Relaxed structures: R3m NiS(02-21) on P42/nmc ZrO2(001)

3 cells of NiS(02-21) on 8 of ZrO2(001), with [01-1-4] along [100]; the film is strained by +4.7% and +1.2% in the plane and −2.5% along its normal. The learned potential PET-MAD placed the film on the substrate, for up to three pairs of terminations. DFT then relaxed up to 6 Å on each side of the interface, with the rest of the substrate held and the rest of the film rigid, and the same atoms of each slab alone.

The interface (45 Ni, 112 O, 45 S and 56 Zr atoms), relaxed in r2SCAN+rVV10:
258
Lattice="-7.1917 0 0 -3.5958 -14.3834 0 0 0 43.2" pbc="T T F"
O -9.008 -14.376 6.738
O -5.412 -14.376 6.738
O -9.008 -10.78 6.738
O -5.412 -10.78 6.738
O -5.412 -7.184 6.738
O -1.817 -7.184 6.738
O -5.412 -3.588 6.738
O -1.817 -3.588 6.738
Zr -9.006 -12.579 7.686
Zr -5.41 -12.579 7.686
Zr -9.006 -8.984 7.686
Zr -5.41 -8.984 7.686
Zr -5.41 -5.388 7.686
Zr -1.815 -5.388 7.686
Zr -5.41 -1.792 7.686
Zr -1.815 -1.792 7.686
O -7.208 -12.575 8.623
O -3.612 -12.575 8.623
O -7.208 -8.979 8.623
O -3.612 -8.979 8.623
O -7.208 -5.384 8.623
O -3.612 -5.384 8.623
O -7.208 -1.788 8.623
O -3.612 -1.788 8.623
O -9.006 -14.374 9.355
O -5.41 -14.374 9.355
O -9.006 -10.779 9.355
O -5.41 -10.779 9.355
O -5.41 -7.183 9.355
O -1.814 -7.183 9.355
O -5.41 -3.587 9.355
O -1.814 -3.587 9.355
Zr -7.211 -10.786 10.325
Zr -3.615 -10.786 10.325
Zr -7.211 -7.19 10.325
Zr -3.615 -7.19 10.325
Zr -7.211 -3.595 10.325
Zr -3.615 -3.595 10.325
Zr -3.615 0.001 10.325
Zr -0.019 0.001 10.325
O -7.198 -12.584 11.331
O -3.602 -12.584 11.331
O -7.198 -8.988 11.331
O -3.602 -8.988 11.331
O -7.198 -5.393 11.331
O -3.602 -5.393 11.331
O -7.198 -1.797 11.331
O -3.602 -1.797 11.331
O -8.991 -10.787 11.935
O -5.395 -10.787 11.935
O -5.395 -7.191 11.935
O -1.8 -7.191 11.935
O -5.395 -3.595 11.935
O -1.8 -3.595 11.935
O -5.395 0 11.935
O -1.799 0 11.935
Zr -8.99 -12.585 12.945
Zr -5.394 -12.585 12.945
Zr -8.99 -8.99 12.945
Zr -5.394 -8.99 12.945
Zr -5.394 -5.394 12.945
Zr -1.798 -5.394 12.945
Zr -5.394 -1.798 12.945
Zr -1.798 -1.798 12.945
O -7.192 -12.585 13.986
O -3.596 -12.585 13.986
O -7.192 -8.99 13.986
O -3.596 -8.99 13.986
O -7.192 -5.394 13.986
O -3.596 -5.394 13.986
O -7.192 -1.798 13.986
O -3.596 -1.798 13.986
O -8.99 -10.787 14.504
O -5.394 -10.787 14.504
O -5.394 -7.192 14.504
O -1.798 -7.192 14.504
O -5.394 -3.596 14.504
O -1.798 -3.596 14.504
O -5.394 0 14.504
O -1.798 0 14.504
Zr -7.192 -10.787 15.545
Zr -3.596 -10.787 15.545
Zr -7.192 -7.192 15.545
Zr -3.596 -7.192 15.545
Zr -7.192 -3.596 15.545
Zr -3.596 -3.596 15.545
Zr -3.596 0 15.545
Zr 0 0 15.545
O -7.192 -12.585 16.586
O -3.596 -12.585 16.586
O -7.192 -8.99 16.586
O -3.596 -8.99 16.586
O -7.192 -5.394 16.586
O -3.596 -5.394 16.586
O -7.192 -1.798 16.586
O -3.596 -1.798 16.586
O -8.99 -10.787 17.105
O -5.394 -10.787 17.105
O -5.394 -7.192 17.105
O -1.798 -7.192 17.105
O -5.394 -3.596 17.105
O -1.798 -3.596 17.105
O -5.394 0 17.105
O -1.798 0 17.105
Zr -8.99 -12.585 18.146
Zr -5.394 -12.585 18.146
Zr -8.99 -8.99 18.146
Zr -5.394 -8.99 18.146
Zr -5.394 -5.394 18.146
Zr -1.798 -5.394 18.146
Zr -5.394 -1.798 18.146
Zr -1.798 -1.798 18.146
O -7.186 -12.559 19.14
O -3.593 -8.957 19.142
O -7.192 -5.353 19.145
O -3.591 -1.758 19.141
O -3.594 -12.547 19.189
O -7.198 -8.977 19.19
O -3.602 -5.417 19.19
O -7.19 -1.814 19.188
O -8.978 -14.363 19.728
O -5.354 -14.37 19.697
O -5.404 -7.198 19.731
O -1.817 -3.603 19.73
O -8.978 -10.782 19.767
O -5.381 -10.737 19.756
O -8.965 -7.141 19.788
O -5.365 -3.572 19.781
Zr -3.617 -7.177 20.726
Zr -7.215 -3.606 20.714
Zr -3.557 -0.001 20.715
Zr -7.188 -10.775 20.766
Zr -3.593 -10.769 20.757
Zr -7.177 -7.181 20.797
Zr -3.595 -3.615 20.816
Zr -7.175 0 20.771
O -3.243 -8.958 21.642
O -6.966 -12.572 21.653
O -6.835 -5.365 21.657
O -3.448 -1.788 21.683
O -3.521 -12.546 21.786
O -7.193 -8.989 21.822
O -3.566 -5.438 21.822
O -7.061 -1.846 21.78
O -1.63 -0.003 22.306
O -8.935 -14.341 22.36
O -5.297 -7.317 22.415
O -1.715 -3.656 22.38
O -5.276 -10.703 22.455
O -8.829 -10.88 22.553
O -8.748 -7.044 22.581
O -5.098 -3.534 22.613
Zr -5.359 -12.588 23.256
Zr -8.968 -8.967 23.288
Zr -5.332 -5.442 23.328
Zr -1.687 -1.812 23.304
Zr -5.341 -1.704 23.428
Zr -9.057 -12.659 23.484
Zr -5.501 -8.98 23.547
Zr -1.818 -5.312 23.593
O -3.44 -1.238 24.11
O -7.091 -12.898 24.186
O -3.522 -9.119 24.216
O -7.057 -4.991 24.209
O -7.176 -1.379 24.329
O -3.705 -12.855 24.397
O -7.349 -9.072 24.502
O -3.664 -5.381 24.488
Ni -7.575 -14.342 25.387
S -5.399 -7.499 25.745
S -1.877 -3.091 25.695
S -5.294 -11.085 26.114
Ni -4.116 -9.221 26.069
S -8.738 -6.514 26.118
Ni -7.613 -4.622 26.061
S -5.08 -1.643 26.218
S -8.742 -12.766 26.277
Ni -7.399 -1.422 26.329
Ni -3.851 -12.966 26.399
Ni -7.41 -8.381 26.41
Ni -3.801 -6.015 26.392
Ni -7.535 -10.963 26.689
Ni -3.896 -3.436 26.68
S -2.061 -0.006 26.878
S -9.333 -9.592 27.015
S -5.694 -4.723 27.049
Ni -2.033 -5.032 27.817
Ni -5.771 -0.06 27.764
Ni -5.688 -9.759 27.855
S -6.957 -8.041 28.519
S -3.523 -6.511 28.543
S -7.108 -1.702 28.503
S -3.509 -12.828 28.551
S -3.171 -3.359 28.698
S -7.016 -11.274 28.751
Ni -5.792 -13.237 28.891
Ni -9.399 -10.905 28.902
Ni -2.225 -8.418 28.924
Ni -5.78 -6.105 28.886
Ni -5.907 -3.608 28.947
Ni -2.167 -1.338 28.861
S -4.088 -0.131 29.343
S -4.086 -9.699 29.397
S -7.68 -4.949 29.395
Ni -7.619 -9.667 30.245
Ni -4.023 -4.862 30.215
Ni -0.433 -0.082 30.197
S -5.388 -12.867 31.05
S -8.97 -11.274 31.046
S -8.983 -8.073 31.05
S -5.374 -6.48 31.046
S -5.388 -3.279 31.05
S -1.778 -1.685 31.046
Ni -7.805 -13.217 31.325
Ni -4.201 -10.918 31.323
Ni -4.209 -8.422 31.325
Ni -7.796 -6.123 31.323
Ni -7.805 -3.628 31.325
Ni -4.201 -1.329 31.323
S -6.036 -9.674 31.83
S -2.44 -4.88 31.83
S -6.036 -0.085 31.83
Ni -9.58 -9.678 32.567
Ni -5.984 -4.884 32.567
Ni -2.388 -0.089 32.567
S -7.325 -12.902 33.477
S -3.726 -11.249 33.473
S -3.729 -8.107 33.477
S -7.322 -6.455 33.473
S -7.325 -3.313 33.477
S -3.726 -1.66 33.473
Ni -9.733 -13.2 33.791
Ni -6.137 -10.95 33.788
Ni -6.137 -8.405 33.791
Ni -2.541 -6.155 33.788
Ni -2.541 -3.611 33.791
Ni -6.137 -1.361 33.788
S -7.939 -9.678 34.1
S -4.343 -4.884 34.1
S -0.747 -0.089 34.1
Ni -4.377 -9.682 35.1
Ni -7.973 -4.888 35.1
Ni -4.377 -0.093 35.1
Ni -8.196 -10.948 35.85
Ni -4.6 -6.154 35.85
Ni -1.004 -1.359 35.85
Ni -4.595 -13.21 35.854
Ni -8.191 -8.416 35.854
Ni -4.595 -3.621 35.854
S -9.334 -12.838 35.967
S -5.734 -11.322 35.961
S -5.738 -8.044 35.967
S -2.138 -6.528 35.961
S -2.142 -3.249 35.967
S -5.734 -1.733 35.961
S -2.609 -9.681 36.461
S -6.205 -4.886 36.461
S -2.609 -0.092 36.461

The strained slab of R3m NiS(02-21) alone (45 Ni and 45 S atoms), relaxed in r2SCAN+rVV10:
90
Lattice="-7.1917 0 0 -3.5958 -14.3834 0 0 0 24" pbc="T T F"
S -9.17 -12.262 6.551
S -5.574 -7.468 6.55
S -1.977 -2.673 6.552
S -4.926 -10.763 7.035
S -8.522 -5.968 7.035
S -4.927 -1.174 7.034
Ni -7.688 -13.58 7.183
Ni -4.092 -8.785 7.183
Ni -7.687 -3.991 7.183
Ni -3.873 -12.643 7.503
Ni -7.469 -7.848 7.503
Ni -3.873 -3.053 7.503
S -5.636 -13.921 7.749
Ni -7.995 -10.931 7.673
S -9.232 -9.127 7.749
Ni -4.399 -6.138 7.673
S -5.635 -4.333 7.749
Ni -0.802 -1.341 7.673
Ni -5.749 -9.713 8.74
Ni -2.153 -4.919 8.741
Ni -5.749 -0.124 8.74
S -3.315 -12.861 9.615
S -7.039 -11.271 9.57
S -6.91 -8.066 9.615
S -3.443 -6.476 9.57
S -3.314 -3.272 9.615
S -7.039 -1.682 9.57
Ni -5.753 -13.214 9.875
Ni -9.311 -10.958 9.909
Ni -2.157 -8.419 9.875
Ni -5.715 -6.164 9.909
Ni -5.753 -3.625 9.875
Ni -2.119 -1.369 9.909
S -4.03 -9.712 10.323
S -7.626 -4.918 10.323
S -4.031 -0.124 10.323
Ni -7.562 -9.67 11.193
Ni -3.966 -4.875 11.193
Ni -0.37 -0.081 11.193
S -5.33 -12.871 12.026
S -8.912 -11.278 12.022
S -8.925 -8.077 12.026
S -5.316 -6.484 12.022
S -5.33 -3.282 12.026
S -1.72 -1.689 12.022
Ni -7.747 -13.22 12.302
Ni -4.143 -10.921 12.299
Ni -4.151 -8.426 12.302
Ni -7.738 -6.127 12.299
Ni -7.747 -3.631 12.302
Ni -4.143 -1.333 12.299
S -5.978 -9.678 12.807
S -2.382 -4.883 12.807
S -5.978 -0.089 12.807
Ni -9.522 -9.682 13.543
Ni -5.926 -4.887 13.543
Ni -2.33 -0.093 13.543
S -3.668 -11.253 14.449
S -7.264 -6.458 14.449
S -3.668 -1.664 14.449
S -7.267 -12.905 14.453
S -3.671 -8.111 14.453
S -7.267 -3.317 14.453
Ni -9.675 -13.203 14.768
Ni -6.079 -10.954 14.764
Ni -6.079 -8.409 14.768
Ni -2.483 -6.159 14.764
Ni -2.483 -3.614 14.768
Ni -6.079 -1.365 14.764
S -7.881 -9.682 15.076
S -4.285 -4.888 15.076
S -0.689 -0.093 15.076
Ni -4.319 -9.686 16.077
Ni -7.915 -4.891 16.077
Ni -4.319 -0.097 16.077
Ni -4.537 -13.214 16.83
Ni -8.138 -10.952 16.826
Ni -8.133 -8.419 16.83
Ni -4.542 -6.158 16.826
Ni -4.537 -3.625 16.83
Ni -0.946 -1.363 16.826
S -9.275 -12.842 16.943
S -5.676 -11.326 16.937
S -5.68 -8.048 16.943
S -2.08 -6.531 16.937
S -2.084 -3.253 16.943
S -5.676 -1.737 16.937
S -2.551 -9.685 17.438
S -6.147 -4.89 17.438
S -2.551 -0.096 17.438
